Relaxed surfaces of Cu2SnZnTe2Se2 (C2)

Miller indices refer to the conventional cell with roughly a = 8.3 Å, b = 11.8 Å, c = 5.9 Å, beta = 135.0°. A slab's termination, or an adsorbate's site, needn't be the most stable one. Unless it was free, the lattice is the bulk crystal's, which may come from another functional.

A (110) slab (6 Cu, 6 Se, 3 Sn, 6 Te and 3 Zn atoms), relaxed in r2SCAN+rVV10 with the first 10 atoms held:
24
Lattice="5.895 0 0 2.9232 6.5581 0 0 0 29.4422" pbc="T T F"
Cu 5.846 2.656 11.778
Se 7.263 4.515 12.402
Zn 5.822 6.369 13.207
Te 4.514 1.783 13.78
Sn 2.875 3.899 14.449
Se 4.381 5.909 15.176
Cu 5.822 1.098 15.856
Te 7.13 3.173 16.546
Cu 5.798 5.3 17.04
Se 4.292 0.601 17.664
Se 1.422 1.964 7.338
Te 7.518 5.769 8.283
Zn 6.191 3.602 8.613
Sn 2.961 1.232 9.163
Se 4.312 3.312 10.064
Cu 2.749 5.138 10.479
Te 1.301 0.519 11.286
Zn 2.882 2.459 18.426
Te 4.454 4.484 19.078
Sn 8.605 6.553 19.8
Se 1.363 2.046 20.372
Cu 6.252 4.234 20.784
Cu 2.865 0.687 21.386
Te 7.504 5.802 22.271

A (110) slab (12 Cu, 12 Se, 6 Sn, 12 Te and 6 Zn atoms), relaxed in r2SCAN+rVV10 with the first 22 atoms held:
48
Lattice="7.1801 0 0 2.38 10.7687 0 0 0 30.0661" pbc="T T F"
Te 5.785 4.427 11.908
Te 3.385 9.812 11.908
Cu 2.406 1.126 12.402
Cu 7.186 6.51 12.402
Se 4.681 0.588 13.026
Se 2.281 5.973 13.026
Zn 5.788 2.66 13.831
Zn 3.388 8.044 13.831
Te 1.066 1.987 14.404
Te 5.846 7.371 14.404
Sn 2.331 4.346 15.073
Sn 7.111 9.73 15.073
Se 4.78 3.789 15.8
Se 2.38 9.173 15.8
Cu 0.973 0.514 16.48
Cu 5.753 5.898 16.48
Te 3.401 0.164 17.17
Te 8.181 5.548 17.17
Cu 4.801 2.247 17.664
Cu 2.401 7.631 17.664
Se 7.076 1.709 18.288
Se 4.676 7.093 18.288
Se 7.192 4.95 7.889
Se 4.671 10.149 8.089
Te 5.702 1.098 8.693
Te 3.582 6.149 8.843
Zn 8.275 6.586 9.202
Cu 2.758 10.392 9.425
Zn 3.237 1.072 9.479
Sn 7.068 3.295 9.759
Sn 4.793 8.34 9.948
Se 2.303 2.841 10.706
Se 7.291 8.181 10.67
Cu 8.133 10.474 11.048
Cu 3.421 4.986 11.121
Zn 0.974 3.764 19.131
Zn 5.814 9.113 19.082
Te 3.482 3.152 19.661
Te 8.292 8.546 19.683
Sn 4.781 5.505 20.404
Sn 7.038 0.224 20.462
Se 4.781 10.396 20.926
Se 7.17 4.829 21.078
Cu 4.001 1.361 21.345
Cu 1.469 6.637 21.259
Cu 4.2 8.475 21.954
Te 6.021 1.157 22.747
Te 3.501 6.307 22.723

A (11-1) slab (6 Cu, 6 Se, 3 Sn, 6 Te and 3 Zn atoms), relaxed in r2SCAN+rVV10 with the first 10 atoms held:
24
Lattice="5.8892 0 0 -2.9202 6.5594 0 0 0 29.6532" pbc="T T F"
Te -1.561 5.992 11.981
Cu 2.92 3.899 12.406
Se 4.301 2.023 13.062
Cu 2.896 0.219 13.854
Te 1.512 4.805 14.34
Sn -0.049 2.654 15.079
Se 1.491 0.658 15.776
Zn 2.896 5.418 16.47
Te 4.279 3.343 17.247
Cu 2.872 1.25 17.672
Se -1.159 4.464 7.652
Cu 3.116 5.915 8.213
Te 4.372 0.957 8.965
Cu 3.188 3.35 8.988
Sn 0.008 5.288 9.817
Se 1.496 3.277 10.565
Zn -0.114 1.436 11.177
Se 1.352 5.948 18.309
Cu -0.077 4.174 19.122
Te 1.403 2.125 19.572
Sn 2.846 6.498 20.42
Se -1.396 4.639 21.054
Zn 3.362 2.534 21.2
Te 4.321 0.639 22.593

A (22-1) slab (8 Cu, 8 Se, 4 Sn, 8 Te and 4 Zn atoms), relaxed in r2SCAN+rVV10 with the first 16 atoms held:
32
Lattice="7.2 0 0 0.0048 8.2982 0 0 0 25.5237" pbc="T T F"
Te 5.006 4.199 10.545
Se 1.219 1.981 10.581
Se 1.193 6.307 10.622
Te 4.82 8.239 10.809
Cu 2.332 8.293 11.404
Sn 2.402 4.144 11.455
Zn 6.135 2.069 11.551
Cu 6.17 6.218 11.574
Te 2.573 0.047 13.95
Se 5.96 2.155 14.027
Se 5.991 6.128 13.986
Te 2.387 4.087 14.214
Cu 7.099 4.141 14.809
Sn 7.174 8.29 14.86
Cu 3.736 2.066 14.979
Zn 3.707 6.215 14.956
Te 0.158 0.022 7.051
Se 3.565 6.11 7.247
Se 3.508 2.13 7.257
Te 7.154 4.048 7.263
Cu 4.707 4.087 7.974
Sn 4.749 8.292 8.008
Cu 1.28 2.073 8.142
Zn 1.26 6.139 8.124
Se 3.683 2.188 17.388
Te 7.133 4.279 17.415
Se 3.678 6.323 17.396
Cu 4.681 0.112 17.639
Zn 1.344 2.202 17.637
Cu 1.388 6.263 17.645
Te 7.185 0.027 17.713
Sn 4.633 4.258 18.873

A (20-1) slab (6 Cu, 6 Se, 3 Sn, 6 Te and 3 Zn atoms), relaxed in r2SCAN+rVV10 with the first 8 atoms held:
24
Lattice="7.1801 0 0 -2.3848 6.7724 0 0 0 24.926" pbc="T T F"
Te 3.785 2.463 11.324
Cu -0.968 3.22 11.486
Zn 1.398 6.629 11.486
Te -1.061 5.76 11.648
Cu 7.164 0.001 13.578
Se 0.005 2.42 13.553
Sn 2.454 3.336 13.578
Se 2.505 5.95 13.602
Te 3.597 2.445 7.026
Te -1.018 5.842 7.089
Zn 5.741 3.38 7.93
Cu 3.484 0.147 7.98
Cu 2.549 3.284 9.177
Sn -2.304 6.741 9.349
Se 0.21 2.574 9.504
Se 2.455 5.729 9.454
Te -1.092 5.855 15.554
Cu 1.348 6.567 15.629
Zn -0.979 3.231 15.679
Te 3.694 2.357 15.868
Cu 1.976 3.638 17.234
Se 2.233 5.904 17.711
Se -0.034 2.552 17.781
Sn 4.752 6.654 17.954

A (021) slab (8 Cu, 8 Se, 4 Sn, 8 Te and 4 Zn atoms), relaxed in r2SCAN+rVV10 with the first 16 atoms held:
32
Lattice="7.1801 0 0 -0.0048 8.367 0 0 0 25.4535" pbc="T T F"
Cu 4.769 4.186 10.526
Sn 4.844 0.003 10.578
Zn 1.387 2.095 10.673
Cu 1.417 6.278 10.696
Se 2.494 4.212 11.349
Te 6.109 2.258 11.541
Te 6.17 6.117 11.452
Se 2.39 8.346 11.493
Cu 2.374 0.005 13.912
Sn 2.444 4.189 13.964
Cu 6.202 2.097 14.082
Zn 6.167 6.281 14.059
Se 0.099 0.031 14.736
Te 3.775 1.936 14.838
Se 7.175 4.165 14.88
Te 3.709 6.444 14.927
Sn 0.011 4.075 6.581
Zn 3.775 6.108 7.843
Cu 3.807 2.052 7.854
Cu 0.004 8.275 7.863
Se 4.859 8.296 7.935
Te 1.333 1.985 8.03
Se 4.947 4.068 8.11
Te 1.266 6.167 8.097
Cu 0 4.216 17.329
Sn 0.089 8.355 17.373
Zn 3.799 2.165 17.501
Cu 3.81 6.239 17.493
Se 4.936 4.239 18.006
Se 4.818 8.349 18.16
Te 1.297 2.252 18.407
Te 1.378 6.123 18.355

A (001) slab (6 Cu, 6 Se, 3 Sn, 6 Te and 3 Zn atoms), relaxed in r2SCAN+rVV10 with the first 8 atoms held:
24
Lattice="7.2 0 0 -2.3384 6.8097 0 0 0 24.7956" pbc="T T F"
Se 6.081 0.832 11.289
Cu -0.94 3.244 11.377
Zn 1.458 6.672 11.377
Se 1.283 4.196 11.466
Te 4.91 4.011 13.397
Te 2.668 0.87 13.507
Cu 2.422 3.416 13.452
Sn -2.275 6.769 13.452
Se 6.146 0.696 7.09
Se 1.349 4.158 7.242
Zn -0.703 2.898 7.737
Cu 1.875 6.423 7.748
Cu 7.063 0.116 9.178
Te 2.431 0.58 9.24
Sn 2.54 3.336 9.341
Te 5.097 4.345 9.362
Se 1.318 4.171 15.413
Se 6.008 0.778 15.573
Zn -1.013 3.337 15.625
Cu 1.424 6.573 15.553
Cu -1.959 6.463 16.929
Te 2.615 0.516 17.693
Sn 2.306 3.332 17.754
Te 5.072 4.125 17.835

A (12-1) slab (10 Cu, 10 Se, 5 Sn, 10 Te and 5 Zn atoms), relaxed in r2SCAN+rVV10 with the first 8 atoms held:
40
Lattice="5.8892 0 0 0.0974 16.6237 0 0 0 22.8514" pbc="T T F"
Te 1.561 6.459 11.34
Se 1.429 10.447 11.324
Cu 5.938 12.434 11.296
Se 1.54 2.071 11.387
Sn 5.889 4.184 11.359
Zn 5.865 0.145 11.476
Cu 5.914 8.484 11.504
Te 1.457 14.554 11.556
Sn 5.832 8.236 6.892
Te 1.691 10.512 7.023
Te 1.488 2.136 7.07
Se 1.565 14.471 7.209
Se 1.641 6.226 7.271
Cu 0.673 16.542 7.75
Zn 0.378 4.281 7.823
Cu 0.442 12.5 7.907
Te 4.478 0.287 9.234
Cu 2.989 6.26 9.237
Cu 2.769 2.245 9.254
Se 4.287 4.199 9.285
Zn 2.91 10.411 9.297
Sn 3.053 14.548 9.269
Te 4.477 8.318 9.414
Se 4.509 12.379 9.361
Se 4.301 0.11 13.347
Cu 2.825 1.989 13.426
Se 4.451 8.254 13.394
Te 4.491 12.743 13.406
Sn 2.973 10.398 13.451
Cu 2.966 14.831 13.594
Te 4.322 4.111 13.689
Zn 2.831 6.337 13.689
Cu 0.337 8.382 14.89
Cu 0.549 4.299 15.077
Zn 0.575 12.718 15.082
Se 1.355 6.4 15.536
Te 1.59 2.113 15.638
Se 1.637 14.758 15.58
Sn 5.522 0.027 15.761
Te 1.52 10.414 15.806

A (120) slab (10 Cu, 10 Se, 5 Sn, 10 Te and 5 Zn atoms), relaxed in r2SCAN+rVV10 with the first 8 atoms held:
40
Lattice="5.895 0 0 -0.0973 16.6154 0 0 0 22.7953" pbc="T T F"
Cu 5.846 4.184 11.294
Se 1.368 6.145 11.297
Te 1.542 10.21 11.392
Sn 5.798 12.429 11.357
Se 1.409 14.566 11.41
Te 1.284 2.009 11.499
Zn 5.822 8.159 11.474
Cu 5.773 16.439 11.502
Sn 5.738 8.409 6.869
Te 1.653 6.174 7.069
Te 1.272 14.386 7.068
Se 1.482 2.118 7.236
Se 1.519 10.378 7.323
Cu 0.57 0.016 7.724
Zn 0.341 4.16 7.909
Cu 0.253 12.24 7.867
Cu 2.9 10.334 9.24
Se 4.239 12.359 9.241
Zn 2.649 14.353 9.228
Sn 2.992 2.026 9.317
Te 4.452 16.34 9.305
Se 4.346 4.269 9.399
Cu 2.788 6.185 9.35
Te 4.301 8.226 9.354
Se 4.275 16.467 13.333
Se 4.339 8.366 13.443
Cu 2.77 14.607 13.418
Te 4.487 3.943 13.467
Sn 2.834 6.195 13.498
Zn 2.883 1.781 13.587
Te 4.157 12.415 13.608
Cu 2.778 10.229 13.663
Cu 0.272 8.339 14.917
Cu 0.516 3.935 15.086
Zn 0.444 12.304 15.083
Se 1.528 1.91 15.571
Se 1.42 10.233 15.581
Te 1.584 14.516 15.682
Te 1.316 6.22 15.777
Sn 5.475 16.583 15.772

A (13-1) slab (8 Cu, 8 Se, 4 Sn, 8 Te and 4 Zn atoms), relaxed in r2SCAN+rVV10 with the first 12 atoms held:
32
Lattice="5.8892 0 0 -2.8715 10.6077 0 0 0 26.8788" pbc="T T F"
Se 1.429 9.427 11.162
Cu 2.92 0.773 11.524
Te 4.328 2.801 12.194
Zn 2.945 4.988 12.549
Se -1.38 6.895 12.84
Sn 2.969 8.973 13.226
Te 1.512 0.6 13.653
Cu -0.024 2.553 14.21
Se 1.38 4.513 14.418
Cu 0 6.467 14.78
Te 1.408 8.495 15.45
Zn 2.896 0.075 15.806
Te 0.874 9.726 7.381
Se 4.56 3.324 7.785
Cu 3.332 1.385 8.325
Te -1.125 8.036 8.556
Cu 3.2 4.727 8.909
Zn 2.869 9.76 9.135
Se 1.411 1.108 9.664
Sn 0.03 3.252 9.955
Te 1.507 5.609 10.413
Cu -0.18 7.651 10.86
Se 4.476 1.972 16.095
Sn 2.898 4.018 16.516
Te -1.479 6.341 16.894
Cu 2.874 8.353 17.579
Cu 0.243 1.604 17.737
Se -1.363 10.185 17.781
Zn 0.46 5.946 18.533
Te 1.448 3.559 18.85
Sn 1.13 10.206 18.953
Se 1.664 7.714 19.579

A (130) slab (8 Cu, 8 Se, 4 Sn, 8 Te and 4 Zn atoms), relaxed in r2SCAN+rVV10 with the first 12 atoms held:
32
Lattice="5.895 0 0 2.8745 10.6004 0 0 0 26.8321" pbc="T T F"
Se 7.263 6.838 11.098
Cu 5.846 4.915 11.48
Te 1.284 2.823 12.106
Cu 5.871 0.679 12.538
Se 4.381 9.425 12.815
Sn 2.875 7.319 13.181
Te 4.514 5.151 13.651
Zn 2.899 3.155 14.132
Se 4.34 1.145 14.354
Cu 5.798 9.822 14.735
Te 7.13 7.73 15.362
Cu 5.822 5.587 15.793
Te 6.63 6.767 7.319
Se 1.444 2.314 7.876
Zn 6.176 4.425 8.316
Te 4.405 8.333 8.631
Cu 0.666 0.199 8.684
Cu 2.596 6.536 9.063
Se 4.185 4.684 9.665
Sn 2.996 2.402 9.951
Te 4.636 0.133 10.33
Zn 5.725 8.764 10.845
Se 1.372 3.65 16.001
Sn 5.728 1.592 16.549
Te 4.485 10.098 16.904
Zn 2.933 8.092 17.407
Se 4.219 5.984 17.584
Cu 2.996 3.959 17.686
Cu 6.41 10.337 18.523
Sn 6.625 5.796 18.719
Te 4.327 2.12 18.843
Se 7.301 8.302 19.262

A (31-2) slab (8 Cu, 8 Se, 4 Sn, 8 Te and 4 Zn atoms), relaxed in r2SCAN+rVV10 with the first 12 atoms held:
32
Lattice="7.1801 0 0 0.0104 10.9832 0 0 0 24.4706" pbc="T T F"
Cu 6.212 5.367 10.409
Te 3.785 4.606 10.548
Cu 4.78 9.45 10.99
Se 2.505 8.698 11.326
Zn 3.782 2.257 11.691
Te 1.324 1.516 12.171
Sn 2.454 6.271 12.299
Se 0.005 5.415 12.625
Cu 1.427 10.088 12.989
Te 6.18 9.327 13.127
Cu 7.164 3.188 13.569
Se 4.89 2.436 13.906
Se 2.395 7.061 7.569
Sn 4.384 8.741 7.637
Te 1.243 10.928 7.735
Cu 3.518 0.068 8.601
Se 7.131 4.036 8.648
Cu 1.971 5.148 8.883
Zn 1.311 8.616 9.089
Sn 0.217 1.709 9.629
Te 6.11 7.74 9.583
Se 4.974 0.763 10.207
Zn 6.18 7 14.29
Te 3.698 6.077 14.812
Cu 3.136 3.571 14.932
Sn 4.927 10.98 14.897
Se 2.531 10.029 15.123
Cu 2.042 7.774 15.592
Te 0.964 3.14 16.039
Zn 1.041 0.652 16.12
Se 7.162 7.551 16.543
Te 6.415 10.01 17.193
